Relaxed point defects in Ge3As2Te6 (R-3m)

Each is one defect in a periodic cell, named by the atoms that it adds and removes. Nearby atoms may have rearranged, and its site needn't be the most stable one. Unless it was free, the lattice is the bulk crystal's, which may come from another functional.

One As vacancy (As13Ge21Te42, charge -4, atomic moments summing to 0.5 μB), relaxed in r2SCAN+rVV10:
76
Lattice="-8.2618 -7.155 0 2.0655 -10.7324 0 -4.1309 -2.385 20.1591" pbc="T T T"
Ge -4.129 -14.306 0.033
Ge -4.139 -7.154 0.031
Ge -6.185 -17.864 0.056
Ge -6.215 -10.734 0.078
Ge -2.074 -10.743 0.079
Ge -0.018 -7.155 0.059
Ge -2.05 -3.604 0.074
Te 0.006 -4.743 1.648
Te -6.177 -15.482 1.657
Te -4.116 -11.926 1.656
Te 0.018 -11.9 1.662
Te -6.151 -8.322 1.658
Te -2.029 -8.331 1.663
Te -4.099 -4.745 1.653
Ge -6.084 -13.064 3.649
Ge -2.075 -13.002 3.58
Ge -8.299 -9.532 3.611
Ge 0.013 -9.463 3.594
Ge -4.19 -9.372 3.613
Ge -6.208 -5.88 3.614
Ge -2.106 -5.908 3.618
Te -6.168 -10.66 5.115
Te -2.063 -10.66 5.135
Te 0.052 -7.068 5.147
Te -4.085 -14.24 5.158
Te -8.239 -7.1 5.152
Te -4.134 -7.072 5.184
Te -2.049 -3.515 5.155
As -6.069 -15.484 7.136
As -8.371 -11.795 7.135
As -0.218 -11.855 7.178
As -6.213 -8.268 7.246
As -1.918 -8.114 7.15
As -4.123 -11.802 7.271
Te -6.173 -5.922 8.549
Te -2.026 -5.85 8.518
Te -8.277 -16.559 8.568
Te -6.104 -13.093 8.622
Te -2.099 -13.042 8.597
Te -8.411 -9.531 8.647
Te -4.268 -9.472 8.707
Te -8.227 -14.384 11.545
Te -4.1 -14.381 11.534
Te -6.224 -10.806 11.535
Te -2.078 -10.755 11.522
Te -8.288 -7.244 11.531
Te -4.119 -7.196 11.513
Te -2.085 -3.662 11.54
As -6.278 -15.603 13.082
As -4.123 -12.067 13.083
As -8.227 -12.02 13.139
As -10.298 -8.482 13.091
As -6.203 -8.453 13.098
As -2.088 -8.504 13.099
As -4.125 -4.872 13.127
Te -8.243 -9.59 14.848
Te -8.263 -16.744 14.877
Te -10.321 -13.162 14.906
Te -6.177 -13.162 14.869
Te -2.068 -13.17 14.881
Te -4.113 -9.586 14.874
Te -6.187 -6.039 14.909
Ge -4.146 -7.221 16.627
Ge -8.274 -14.408 16.669
Ge -4.112 -14.403 16.686
Ge -10.339 -10.844 16.662
Ge -6.204 -10.832 16.688
Ge -2.085 -10.811 16.69
Ge -8.252 -7.206 16.682
Te -10.305 -15.52 18.333
Te -6.189 -15.521 18.324
Te -4.121 -11.954 18.338
Te -8.235 -11.936 18.337
Te -10.31 -8.384 18.343
Te -6.179 -8.365 18.333
Te -4.117 -4.78 18.328

One interstitial As atom (As15Ge21Te42, charge +5), relaxed in r2SCAN+rVV10:
78
Lattice="-8.2618 -7.155 0 2.0655 -10.7324 0 -4.1309 -2.385 20.1591" pbc="T T T"
Te -6.339 -15.428 1.781
Te -4.238 -11.853 1.807
Te -0.112 -11.841 1.822
Te -2.171 -8.278 1.824
Te -6.297 -8.245 1.812
Te -4.241 -4.724 1.834
Te -0.122 -4.657 1.786
Ge -6.311 -13.06 3.255
Ge -8.285 -9.413 3.284
Ge -2.107 -5.902 3.335
Ge -2.076 -13.132 3.4
Ge -4.071 -9.535 3.398
Ge -0.038 -9.429 3.496
Ge -6.25 -5.802 3.474
Te -4.425 -14.12 5.214
Te -4.278 -7.113 5.222
Te -2.035 -3.471 5.219
Te -2.197 -10.656 5.328
Te -8.411 -7.066 5.348
Te -0.098 -7.083 5.299
Te -6.283 -10.627 5.405
As -3.197 -5.251 6.78
As -6.491 -15.485 6.957
As -2.014 -8.496 6.983
As 0.056 -11.881 7.084
As -6.272 -8.294 7.078
As -8.054 -11.821 7.197
As -4.28 -11.605 7.165
As -5.196 -4.11 7.504
Te -8.373 -16.679 8.635
Te -6.225 -13 8.721
Te -8.321 -9.407 8.676
Te -4.227 -9.39 8.672
Te -2.184 -12.855 8.91
Te -1.877 -6.041 8.921
Te -6.486 -5.922 8.851
Te -8.329 -14.288 11.476
Te -6.207 -10.783 11.507
Te -4.126 -14.38 11.564
Te -2.062 -10.797 11.59
Te -8.248 -7.207 11.574
Te -4.149 -7.217 11.576
Te -2.088 -3.591 11.551
As -8.177 -12.017 12.978
As -1.951 -8.387 13.019
As -5.951 -15.693 13.103
As -4.026 -12.076 13.057
As -10.219 -8.458 13.062
As -6.063 -8.518 13.057
As -3.997 -4.893 13.069
Te -8.297 -16.704 14.997
Te -10.354 -13.149 14.989
Te -6.224 -13.131 14.975
Te -2.096 -13.124 14.994
Te -8.292 -9.575 15.033
Te -4.145 -9.569 15
Te -6.219 -5.991 14.987
Ge -8.175 -14.388 16.54
Ge -4.079 -14.374 16.55
Ge -10.256 -10.805 16.566
Ge -6.104 -10.813 16.55
Ge -1.969 -10.8 16.566
Ge -4.023 -7.267 16.592
Ge -8.227 -7.248 16.568
Te -6.296 -15.452 18.49
Te -10.4 -15.45 18.5
Te -8.334 -11.892 18.475
Te -4.194 -11.888 18.487
Te -10.394 -8.314 18.489
Te -6.286 -8.294 18.476
Te -4.21 -4.749 18.474
Ge -6.171 -13.106 20.026
Ge -8.23 -9.55 20.014
Ge -4.107 -9.546 20.029
Ge -6.198 -5.911 20.004
Ge -8.245 -16.719 20.057
Ge -10.276 -13.076 20.084
Ge -4.106 -2.416 20.066

One interstitial As atom (As15Ge21Te42, charge +4, atomic moments summing to 0.6 μB), relaxed in r2SCAN+rVV10:
78
Lattice="-8.2618 -7.155 0 2.0655 -10.7324 0 -4.1309 -2.385 20.1591" pbc="T T T"
Te -0.14 -4.674 1.75
Te -6.338 -15.439 1.764
Te -4.24 -11.852 1.804
Te -0.115 -11.843 1.812
Te -6.303 -8.27 1.761
Te -2.184 -8.281 1.811
Te -4.244 -4.716 1.812
Ge -8.277 -9.46 3.241
Ge -6.276 -13.066 3.302
Ge -4.05 -9.548 3.429
Ge -2.095 -5.919 3.35
Ge -2.075 -13.133 3.451
Ge -0.011 -9.453 3.469
Ge -6.241 -5.824 3.463
Te -4.381 -14.217 5.104
Te -4.265 -7.106 5.196
Te -2.013 -3.453 5.22
Te -2.194 -10.648 5.306
Te -8.393 -7.085 5.31
Te -0.097 -7.089 5.302
Te -6.257 -10.66 5.395
As -3.331 -5.142 6.79
As -6.44 -15.583 6.917
As -1.992 -8.43 6.976
As 0.066 -11.911 7.117
As -6.233 -8.3 7.065
As -8.04 -11.885 7.165
As -4.234 -11.603 7.171
As -3.259 -14.741 7.615
Te -8.37 -16.657 8.608
Te -4.237 -9.387 8.642
Te -6.198 -13.019 8.713
Te -8.294 -9.421 8.651
Te -1.93 -6.021 8.833
Te -6.485 -6.026 8.865
Te -2.032 -12.8 8.982
Te -8.34 -14.293 11.487
Te -6.226 -10.777 11.512
Te -4.111 -14.36 11.563
Te -2.11 -10.741 11.571
Te -8.282 -7.196 11.586
Te -4.149 -7.196 11.6
Te -2.084 -3.587 11.562
As -8.172 -12.027 12.985
As -1.948 -8.396 13.048
As -5.978 -15.663 13.091
As -4.013 -12.052 13.066
As -6.059 -8.52 13.074
As -10.206 -8.448 13.084
As -3.991 -4.882 13.083
Te -8.303 -16.689 15.008
Te -10.376 -13.132 15.009
Te -6.239 -13.123 14.992
Te -2.121 -13.109 15.005
Te -8.313 -9.559 15.016
Te -4.167 -9.56 15.003
Te -6.238 -5.982 14.985
Ge -8.179 -14.367 16.571
Ge -4.076 -14.377 16.56
Ge -10.259 -10.808 16.585
Ge -6.107 -10.814 16.565
Ge -1.97 -10.788 16.591
Ge -8.222 -7.245 16.568
Ge -4.025 -7.248 16.605
Te -6.307 -15.451 18.477
Te -10.416 -15.446 18.491
Te -8.346 -11.881 18.472
Te -4.214 -11.889 18.466
Te -10.413 -8.318 18.48
Te -6.295 -8.301 18.476
Te -4.225 -4.748 18.464
Ge -6.161 -13.118 20.031
Ge -4.104 -9.556 20.028
Ge -8.229 -9.543 20.039
Ge -6.186 -5.937 20.028
Ge -8.233 -16.725 20.06
Ge -10.273 -13.069 20.103
Ge -4.106 -2.427 20.084
